Relaxed structures from a DFT study of these cases, among others:
- the reaction Hf* + 4 F* + 2 CH4(g) → HfF2(CH3)2(g) + 2 HF(g) at the added Hf atom (originally bonded to 6 F) on HfF4(100) with one added HfF4 unit
- the etch reaction HfF4(s) + 2 CH4(g) → HfF2(CH3)2(g) + 2 HF(g) of bulk HfF4 (C2/c)
- the reaction Hf(CH3)* + F* + Al(CH3)3(g) → Hf(CH3)2* + AlF(CH3)2(g) at the added Hf atom (originally bonded to 6 F) on HfF4(100) with one added HfF4 unit
- the reaction Hf* + 4 F* + 2 Al(CH3)3(g) → HfF2(CH3)2(g) + 2 AlF(CH3)2(g) at the added Hf atom (originally bonded to 6 F) on HfF4(100) with one added HfF4 unit
- the reaction Hf(CH3)* + F* + CH4(g) → Hf(CH3)2* + HF(g) at the added Hf atom (originally bonded to 6 F) on HfF4(100) with one added HfF4 unit
- the reaction Hf(CH3)2* + 2 F* → HfF2(CH3)2(g) at the added Hf atom (originally bonded to 6 F) on HfF4(100) with one added HfF4 unit
- the reaction Hf* + 4 F* → HfF4(g) at the added Hf atom (originally bonded to 6 F) on HfF4(100) with one added HfF4 unit
- the added Hf atom (originally bonded to 6 F) carrying 1 CH3 (the surface has 1 F fewer) on HfF4(100) with one added HfF4 unit

They can include metastable forms and reference structures, such as a clean host or a free molecule. Learned potentials proposed many of the starting structures, and made any amorphous part.

A slab (C2F130H6Hf33), relaxed in r2SCAN+rVV10 with the first 54 atoms held:
171
Lattice="12.5099 0 0 -3.1301 12.1119 0 0 0 35" pbc="T T F"
F 6.862 3.337 6
F -0.847 4.198 6.009
F -0.958 9.393 6
F 3.844 10.254 6.009
F 12.185 1.041 6.611
F 3.534 3.062 6.595
F 4.365 7.097 6.611
F 8.224 9.118 6.595
F 9.27 5.714 6.898
F 1.45 11.769 6.898
F 7.005 0.626 7.086
F -0.815 6.682 7.086
F 9.272 3.13 7.294
F 1.452 9.186 7.294
Hf 7.364 2.529 7.61
Hf 10.753 4.718 7.566
Hf -0.456 8.585 7.61
Hf 2.933 10.774 7.566
F 1.586 2.205 8.095
F 6.276 8.261 8.095
F 4.196 5.037 8.199
F 8.885 11.093 8.199
F 5.468 2.561 8.308
F 10.158 8.617 8.308
F 11.482 2.902 8.389
F 3.661 8.958 8.389
Hf -0.117 1.059 8.47
Hf 3.429 3.119 8.461
Hf 4.573 7.115 8.47
Hf 8.118 9.175 8.461
F 7.421 4.031 8.985
F -0.319 5.206 9.028
F -0.399 10.087 8.985
F 4.371 11.262 9.028
F 1.973 4.347 9.243
F 6.662 10.404 9.243
F 10.512 0.708 9.254
F 3.602 1.217 9.28
F 8.157 1.512 9.276
F 6.129 6.044 9.302
F 2.691 6.764 9.254
F 8.292 7.274 9.28
F 0.337 7.568 9.277
F -1.691 12.1 9.302
F 9.638 5.04 9.384
F 1.818 11.096 9.384
F 0.243 1.979 10.409
F 4.248 3.604 10.396
Hf 7.881 5.522 10.368
Hf 1.084 5.927 10.354
F 4.932 8.034 10.409
F 8.938 9.661 10.396
Hf 0.06 11.578 10.368
Hf 5.774 11.983 10.354
F 7.168 0.321 11.423
F 8.675 3.907 11.449
F 6.285 4.595 11.421
F 2.77 5.394 11.437
F -0.663 6.366 11.408
F 0.848 9.954 11.44
F 5.287 10.256 11.444
F -1.525 10.654 11.403
F 7.452 11.449 11.423
F 4.672 0.389 11.495
F 2.29 0.931 11.511
F 9.447 1.522 11.507
F 0.616 4.2 11.474
F 9.344 6.425 11.533
F 6.973 6.973 11.518
F 1.636 7.57 11.508
F -0.009 0.387 12.31
Hf 0.914 2.27 12.34
Hf 4.383 4.422 12.32
F 4.688 6.439 12.346
Hf 5.61 8.328 12.328
F 7.477 9.132 12.347
Hf 9.077 10.48 12.297
F 2.791 3.079 12.385
F 5.184 2.569 12.74
F 3.617 8.614 12.725
F 9.862 8.622 12.712
F 11.436 2.587 12.751
F 2.548 10.795 13.019
Hf 5.967 0.699 13.117
F 7.56 2.054 13.136
Hf 9.422 2.87 13.116
F 10.333 4.76 13.13
Hf 10.657 6.781 13.145
F -0.255 8.129 13.078
Hf 1.622 8.924 13.097
F 8.043 4.23 13.934
F 5.659 4.766 13.939
F -0.156 5.764 13.859
F 5.603 9.679 13.916
F -2.107 10.802 13.884
F 4.032 0.513 13.954
F 9.753 0.946 13.977
F 1.578 1.179 13.996
F 0.955 3.58 14.007
F 3.16 4.885 14.04
F 8.718 6.606 14.034
F 1.934 7.079 14.039
F 6.296 7.279 14.029
F 0.324 10.247 13.98
F 7.899 10.935 13.972
F 4.464 11.825 13.979
F -1.701 7.513 15.044
F 6.085 1.405 15.07
F 10.055 3.159 15.054
Hf 1.405 5.299 15.084
Hf 7.146 5.688 15.081
F 2.456 9.334 15.056
Hf 6.165 11.314 15.077
Hf -0.671 11.711 15.057
F 6.999 9.689 16.038
F 6.702 3.865 16.142
F -0.227 4.414 16.111
F 0.45 6.813 16.088
F -0.995 9.922 16.076
F 8.39 0.787 16.153
F 2.827 1.236 16.237
F 8.802 5.126 16.195
F 5.378 6.036 16.164
F 4.537 10.445 16.161
F 1.125 11.329 16.162
F -2.375 12.009 16.196
F 2.205 3.835 16.405
F 2.788 6.261 16.393
F 7.52 7.218 16.431
F 7.539 12.085 16.405
Hf 2.626 10.204 16.922
Hf 6.944 1.996 16.962
Hf 10.433 4.087 16.971
F 11.356 2.23 17.068
F 4.908 2.36 17.095
Hf -0.918 8.021 17.13
F 1.057 8.929 17.138
F 10.726 6.104 17.182
F 9.586 8.422 17.239
F 6.32 0.032 17.344
F 8.753 2.912 17.368
F 3.615 8.494 17.548
Hf 4.183 6.52 17.836
Hf 12.098 0.459 17.868
Hf 3.041 2.602 17.863
Hf 7.56 8.733 17.893
F 1.094 1.949 17.985
F 4.114 4.514 17.983
F 8.524 10.553 18.108
F 5.953 7.22 18.39
F 6.061 9.772 18.485
F -1.064 9.545 18.598
F 3.617 0.804 18.704
F -0.167 7.21 18.668
F 6.782 2.147 18.832
F 10.653 4.068 18.831
F 1.856 10.642 18.762
F -2.005 11.806 18.979
F 11.023 0.826 19.36
F 3.311 6.571 19.491
F 8.23 8.07 19.525
F 2.728 3.164 19.63
Hf -0.093 11.052 19.601
H 0.951 8.656 20.484
C 0.586 9.541 21.017
H 2.121 1.084 21.119
C 2.521 0.097 21.373
H -0.228 9.214 21.673
H 1.391 9.906 21.663
H 3.4 0.24 22.012
H -1.358 11.686 21.977

A slab (C2F130H6Hf33), relaxed in r2SCAN+rVV10 with the first 54 atoms held:
171
Lattice="12.5099 0 0 -3.1301 12.1119 0 0 0 35" pbc="T T F"
F 6.862 3.337 6
F -0.847 4.198 6.009
F -0.958 9.393 6
F 3.844 10.254 6.009
F 12.185 1.041 6.611
F 3.534 3.062 6.595
F 4.365 7.097 6.611
F 8.224 9.118 6.595
F 9.27 5.714 6.898
F 1.45 11.769 6.898
F 7.005 0.626 7.086
F -0.815 6.682 7.086
F 9.272 3.13 7.294
F 1.452 9.186 7.294
Hf 7.364 2.529 7.61
Hf 10.753 4.718 7.566
Hf -0.456 8.585 7.61
Hf 2.933 10.774 7.566
F 1.586 2.205 8.095
F 6.276 8.261 8.095
F 4.196 5.037 8.199
F 8.885 11.093 8.199
F 5.468 2.561 8.308
F 10.158 8.617 8.308
F 11.482 2.902 8.389
F 3.661 8.958 8.389
Hf -0.117 1.059 8.47
Hf 3.429 3.119 8.461
Hf 4.573 7.115 8.47
Hf 8.118 9.175 8.461
F 7.421 4.031 8.985
F -0.319 5.206 9.028
F -0.399 10.087 8.985
F 4.371 11.262 9.028
F 1.973 4.347 9.243
F 6.662 10.404 9.243
F 10.512 0.708 9.254
F 3.602 1.217 9.28
F 8.157 1.512 9.276
F 6.129 6.044 9.302
F 2.691 6.764 9.254
F 8.292 7.274 9.28
F 0.337 7.568 9.277
F -1.691 12.1 9.302
F 9.638 5.04 9.384
F 1.818 11.096 9.384
F 0.243 1.979 10.409
F 4.248 3.604 10.396
Hf 7.881 5.522 10.368
Hf 1.084 5.927 10.354
F 4.932 8.034 10.409
F 8.938 9.661 10.396
Hf 0.06 11.578 10.368
Hf 5.774 11.983 10.354
F 7.175 0.33 11.43
F 6.29 4.591 11.42
F 2.773 5.391 11.43
F -0.672 6.377 11.393
F 0.833 9.937 11.415
F 5.287 10.256 11.447
F -1.53 10.656 11.405
F 7.451 11.447 11.421
F 4.662 0.402 11.498
F 2.285 0.929 11.513
F 9.449 1.521 11.512
F 8.681 3.909 11.455
F 0.613 4.2 11.471
F 9.346 6.424 11.529
F 6.976 6.974 11.516
F 1.631 7.557 11.524
F -0.016 0.39 12.309
Hf 0.914 2.265 12.339
Hf 4.389 4.42 12.316
F 4.698 6.434 12.336
Hf 5.611 8.328 12.33
F 7.474 9.134 12.348
Hf 9.073 10.481 12.301
F 2.795 3.076 12.386
F 5.19 2.57 12.746
F 3.618 8.599 12.717
F 9.857 8.623 12.727
F 11.434 2.583 12.763
F 2.564 10.798 12.925
Hf 5.966 0.697 13.128
Hf 9.419 2.865 13.124
Hf 10.66 6.779 13.133
F -0.261 8.146 13.09
Hf 1.625 8.943 13.083
F 7.56 2.044 13.153
F 10.336 4.759 13.152
F -0.119 5.767 13.798
F 8.034 4.228 13.931
F 5.655 4.768 13.946
F 5.597 9.68 13.926
F 0.344 10.284 13.95
F -2.115 10.82 13.882
F 4.05 0.513 13.98
F 9.728 0.928 13.991
F 1.576 1.171 14.003
F 0.964 3.571 13.992
F 3.157 4.919 14.011
F 8.711 6.607 14.019
F 6.297 7.28 14.03
F 7.891 10.931 13.977
F 4.428 11.81 14.029
F 1.918 7.139 14.094
F 2.532 9.447 14.988
F 6.081 1.409 15.098
F 10.023 3.139 15.061
Hf 1.402 5.297 15.053
Hf 7.155 5.689 15.084
F -1.694 7.439 15.051
Hf 6.158 11.301 15.102
Hf -0.673 11.706 15.068
F -0.264 4.361 16.047
F 7.014 9.673 16.047
F -1.014 9.852 15.966
F 0.423 6.691 16.127
F 8.383 0.764 16.205
F 2.828 1.261 16.231
F 6.692 3.857 16.164
F 8.815 5.129 16.183
F 5.399 6.055 16.16
F 4.559 10.44 16.218
F 1.064 11.312 16.216
F -2.328 11.963 16.276
F 2.196 3.857 16.355
F 2.802 6.27 16.377
F 7.562 7.222 16.437
F 7.557 12.051 16.42
F 1.105 8.819 16.898
Hf 2.61 10.182 16.908
Hf 6.934 1.982 16.992
Hf 10.43 4.081 16.973
F 11.299 2.196 17.057
Hf -0.878 8.008 17.1
F 4.897 2.319 17.184
F 10.737 6.088 17.236
F 9.645 8.435 17.296
F 6.264 0 17.393
F 8.734 2.927 17.378
F 3.612 8.498 17.564
Hf 2.996 2.667 17.84
Hf 4.195 6.534 17.82
Hf 12.094 0.481 17.893
F 1.043 2.009 17.908
F 4.139 4.522 17.928
Hf 7.604 8.744 17.904
F 8.615 10.559 18.138
F 5.958 7.268 18.363
F -0.796 9.633 18.435
F 6.144 9.819 18.517
F -0.13 7.271 18.68
F 1.723 10.4 18.725
F 3.419 0.929 18.817
F 10.691 4.025 18.828
F 6.816 2.102 18.867
F -1.992 11.983 19.124
F 10.985 0.815 19.365
F 2.567 3.352 19.539
F 3.361 6.541 19.494
F 8.24 8.044 19.534
Hf -0.123 11.14 19.663
H 5.338 0.118 20.748
H -2.203 9.842 20.945
C 1.325 11.751 21.188
C -1.233 10.222 21.285
H -0.645 9.361 21.633
H 3.976 0.381 21.841
H 1.672 10.942 21.838
H -1.396 10.867 22.152

A slab (C2F130H6Hf33), relaxed in r2SCAN+rVV10 with the first 54 atoms held:
171
Lattice="12.5099 0 0 -3.1301 12.1119 0 0 0 35" pbc="T T F"
F 6.862 3.337 6
F -0.847 4.198 6.009
F -0.958 9.393 6
F 3.844 10.254 6.009
F 12.185 1.041 6.611
F 3.534 3.062 6.595
F 4.365 7.097 6.611
F 8.224 9.118 6.595
F 9.27 5.714 6.898
F 1.45 11.769 6.898
F 7.005 0.626 7.086
F -0.815 6.682 7.086
F 9.272 3.13 7.294
F 1.452 9.186 7.294
Hf 7.364 2.529 7.61
Hf 10.753 4.718 7.566
Hf -0.456 8.585 7.61
Hf 2.933 10.774 7.566
F 1.586 2.205 8.095
F 6.276 8.261 8.095
F 4.196 5.037 8.199
F 8.885 11.093 8.199
F 5.468 2.561 8.308
F 10.158 8.617 8.308
F 11.482 2.902 8.389
F 3.661 8.958 8.389
Hf -0.117 1.059 8.47
Hf 3.429 3.119 8.461
Hf 4.573 7.115 8.47
Hf 8.118 9.175 8.461
F 7.421 4.031 8.985
F -0.319 5.206 9.028
F -0.399 10.087 8.985
F 4.371 11.262 9.028
F 1.973 4.347 9.243
F 6.662 10.404 9.243
F 10.512 0.708 9.254
F 3.602 1.217 9.28
F 8.157 1.512 9.276
F 6.129 6.044 9.302
F 2.691 6.764 9.254
F 8.292 7.274 9.28
F 0.337 7.568 9.277
F -1.691 12.1 9.302
F 9.638 5.04 9.384
F 1.818 11.096 9.384
F 0.243 1.979 10.409
F 4.248 3.604 10.396
Hf 7.881 5.522 10.368
Hf 1.084 5.927 10.354
F 4.932 8.034 10.409
F 8.938 9.661 10.396
Hf 0.06 11.578 10.368
Hf 5.774 11.983 10.354
F 6.285 4.598 11.414
F 2.78 5.407 11.428
F -0.688 6.384 11.375
F 5.29 10.249 11.436
F -1.539 10.638 11.364
F 7.441 11.445 11.437
F 7.191 0.316 11.461
F 4.692 0.407 11.465
F 2.292 0.92 11.516
F 9.454 1.538 11.503
F 8.667 3.93 11.477
F 0.612 4.216 11.48
F 9.358 6.459 11.489
F 6.981 6.973 11.522
F 1.587 7.552 11.544
F 0.817 9.953 11.462
F -0.028 0.399 12.283
Hf 4.391 4.425 12.31
Hf 5.611 8.334 12.326
Hf 9.092 10.493 12.309
Hf 0.923 2.252 12.352
F 2.793 3.087 12.372
F 4.7 6.44 12.354
F 7.479 9.138 12.358
F 5.193 2.585 12.734
F 3.6 8.608 12.655
F 11.44 2.584 12.778
F 9.852 8.631 12.797
F 2.533 10.807 12.971
Hf 5.93 0.707 13.144
Hf 9.42 2.855 13.131
F 10.335 4.756 13.12
Hf 10.652 6.759 13.068
F -0.287 8.136 13.142
Hf 1.622 8.947 13.109
F 7.56 2.042 13.159
F -0.125 5.775 13.805
F -2.025 10.906 13.803
F 3.968 0.532 13.867
F 5.679 4.772 13.942
F 5.582 9.698 13.908
F 9.734 0.918 13.971
F 1.571 1.206 14.01
F 0.968 3.588 13.998
F 8.056 4.208 13.986
F 3.166 4.904 14.018
F 8.681 6.595 13.956
F 6.291 7.293 14.042
F 7.923 10.934 13.997
F 1.898 7.117 14.092
F 0.367 10.216 14.093
F 4.391 11.821 14.065
Hf 1.41 5.293 15.04
F 2.676 9.327 14.953
F 6.042 1.485 15.096
F 10.044 3.151 15.061
Hf 7.166 5.699 15.079
F -1.748 7.221 15.073
Hf 6.156 11.312 15.081
Hf -0.656 11.735 15.182
F -1.352 9.659 15.734
F 1.448 11.466 15.843
F -0.301 4.427 16.024
F 7.013 9.665 16.019
F 2.884 1.402 16.133
F 5.399 6.064 16.143
F -2.498 12.092 16.073
F 8.363 0.809 16.154
F 6.733 3.911 16.213
F 8.93 5.238 16.186
F 4.605 10.451 16.236
F 2.836 6.264 16.314
F 0.479 6.697 16.252
F 2.148 3.9 16.399
F 7.536 7.218 16.444
F 7.472 12.061 16.453
F 0.932 8.993 16.628
Hf -0.966 8.052 16.838
Hf 2.637 10.222 16.812
Hf 6.943 1.994 17.003
F 11.31 2.235 17.039
Hf 10.447 4.104 16.992
F -0.474 11.271 17.24
F 4.925 2.305 17.273
F 8.758 2.965 17.35
F 9.601 8.377 17.26
F -1.59 6.173 17.483
F 3.53 8.47 17.488
F 3.201 12.107 17.458
Hf 12.085 0.477 17.842
Hf 4.182 6.531 17.783
F 1.053 1.956 17.86
Hf 2.989 2.667 17.855
F 4.175 4.527 17.923
Hf 7.564 8.765 17.885
F 8.652 10.534 18.046
F 5.909 7.325 18.359
F 6.145 9.877 18.512
F -0.621 8.928 18.599
F 1.695 10.3 18.591
F 10.695 4.027 18.85
F 3.327 1.003 18.911
F 6.906 2.125 18.88
F -2.095 11.957 19.148
F 10.897 0.797 19.259
F 2.405 3.523 19.431
F 3.234 6.557 19.404
Hf -0.229 10.999 19.408
F 8.217 8.067 19.512
H 5.153 0.044 20.59
H -2.297 9.572 20.615
C -1.372 10.023 20.989
C 1.15 11.624 20.98
H -0.781 9.223 21.452
H 1.502 10.766 21.563
H 3.765 0.184 21.677
H -1.639 10.73 21.78

A slab (C2F130H6Hf33), relaxed in r2SCAN+rVV10 with the first 54 atoms held:
171
Lattice="12.5099 0 0 -3.1301 12.1119 0 0 0 35" pbc="T T F"
F 6.862 3.337 6
F -0.847 4.198 6.009
F -0.958 9.393 6
F 3.844 10.254 6.009
F 12.185 1.041 6.611
F 3.534 3.062 6.595
F 4.365 7.097 6.611
F 8.224 9.118 6.595
F 9.27 5.714 6.898
F 1.45 11.769 6.898
F 7.005 0.626 7.086
F -0.815 6.682 7.086
F 9.272 3.13 7.294
F 1.452 9.186 7.294
Hf 7.364 2.529 7.61
Hf 10.753 4.718 7.566
Hf -0.456 8.585 7.61
Hf 2.933 10.774 7.566
F 1.586 2.205 8.095
F 6.276 8.261 8.095
F 4.196 5.037 8.199
F 8.885 11.093 8.199
F 5.468 2.561 8.308
F 10.158 8.617 8.308
F 11.482 2.902 8.389
F 3.661 8.958 8.389
Hf -0.117 1.059 8.47
Hf 3.429 3.119 8.461
Hf 4.573 7.115 8.47
Hf 8.118 9.175 8.461
F 7.421 4.031 8.985
F -0.319 5.206 9.028
F -0.399 10.087 8.985
F 4.371 11.262 9.028
F 1.973 4.347 9.243
F 6.662 10.404 9.243
F 10.512 0.708 9.254
F 3.602 1.217 9.28
F 8.157 1.512 9.276
F 6.129 6.044 9.302
F 2.691 6.764 9.254
F 8.292 7.274 9.28
F 0.337 7.568 9.277
F -1.691 12.1 9.302
F 9.638 5.04 9.384
F 1.818 11.096 9.384
F 0.243 1.979 10.409
F 4.248 3.604 10.396
Hf 7.881 5.522 10.368
Hf 1.084 5.927 10.354
F 4.932 8.034 10.409
F 8.938 9.661 10.396
Hf 0.06 11.578 10.368
Hf 5.774 11.983 10.354
F 7.163 0.313 11.417
F 6.28 4.596 11.414
F 2.77 5.399 11.436
F -0.667 6.374 11.404
F 5.292 10.254 11.443
F -1.527 10.655 11.413
F 7.456 11.448 11.419
F 4.672 0.384 11.503
F 2.29 0.928 11.509
F 9.449 1.517 11.513
F 8.662 3.914 11.452
F 0.606 4.208 11.472
F 9.351 6.453 11.499
F 6.972 6.968 11.526
F 1.615 7.57 11.512
F 0.85 9.966 11.458
F -0.008 0.389 12.312
Hf 0.914 2.269 12.331
Hf 4.386 4.423 12.317
Hf 5.605 8.329 12.335
Hf 9.075 10.483 12.306
F 2.781 3.083 12.362
F 4.684 6.441 12.357
F 7.477 9.129 12.354
F 5.168 2.57 12.742
F 11.437 2.583 12.742
F 3.604 8.618 12.716
F 9.866 8.63 12.728
Hf 5.972 0.708 13.12
F 7.553 2.075 13.099
Hf 9.427 2.869 13.122
F 10.331 4.758 13.068
Hf 10.645 6.77 13.105
F -0.262 8.119 13.117
Hf 1.614 8.928 13.119
F 2.542 10.803 13.07
F 5.688 4.762 13.927
F -0.202 5.762 13.897
F 5.588 9.684 13.915
F -2.127 10.824 13.916
F 4.045 0.521 13.972
F 9.75 0.981 14.013
F 1.589 1.19 13.99
F 0.943 3.585 13.991
F 8.069 4.211 13.975
F 3.175 4.85 14.035
F 8.701 6.594 13.986
F 1.92 7.024 14
F 6.289 7.279 14.042
F 0.28 10.261 13.983
F 7.876 10.949 13.963
F 4.487 11.859 13.954
F 10.106 3.214 15.041
F -1.748 7.459 15.036
F 6.101 1.445 15.064
Hf 1.408 5.29 15.062
Hf 7.157 5.687 15.085
F 2.346 9.252 15.051
Hf 6.15 11.32 15.087
Hf -0.656 11.746 15.07
F 6.973 9.689 16.035
F -0.217 4.43 16.125
F 0.473 6.816 16.148
F -1.053 9.938 16.122
F 4.503 10.507 16.13
F 8.393 0.786 16.191
F 2.867 1.306 16.191
F 6.749 3.886 16.168
F 8.889 5.212 16.194
F 5.383 5.983 16.161
F 1.068 11.298 16.213
F -2.337 12.048 16.232
F 2.189 3.816 16.364
F 2.795 6.182 16.352
F 7.497 7.215 16.433
F 7.554 12.069 16.399
Hf 6.947 1.995 16.986
F 11.325 2.228 17.039
Hf 10.452 4.102 16.984
Hf -0.967 8.069 16.975
Hf 2.627 10.19 16.977
F 9.549 8.52 17.077
F 4.92 2.409 17.156
F 3.722 8.395 17.176
F 0.97 8.948 17.236
F 6.222 0.076 17.331
F 8.769 2.947 17.344
F 10.86 6.137 17.346
Hf 3.02 2.624 17.836
Hf 4.184 6.537 17.8
Hf 12.082 0.477 17.877
F 1.054 1.993 17.935
Hf 7.562 8.744 17.882
F 4.022 4.53 18.062
F 8.542 10.567 18.132
F 5.946 7.217 18.405
F 6.076 9.777 18.495
F 3.424 0.809 18.677
F 10.702 4.036 18.841
F -0.964 8.259 18.839
F 6.846 2.154 18.853
F 2.622 10.144 18.851
F -2.041 11.901 19.075
F 10.983 0.871 19.343
F 3.139 6.743 19.343
F 8.302 8.019 19.451
F 2.649 3.04 19.655
Hf 2.588 0.196 20.582
H 0.514 9.747 20.761
H -1.225 9.669 21.072
C -0.323 10.264 21.242
F 4.109 0.969 21.377
H 0.675 2.004 21.491
H 0.145 0.355 21.844
C 1.016 1.02 21.83
H -0.119 10.275 22.32
H 1.369 1.137 22.86
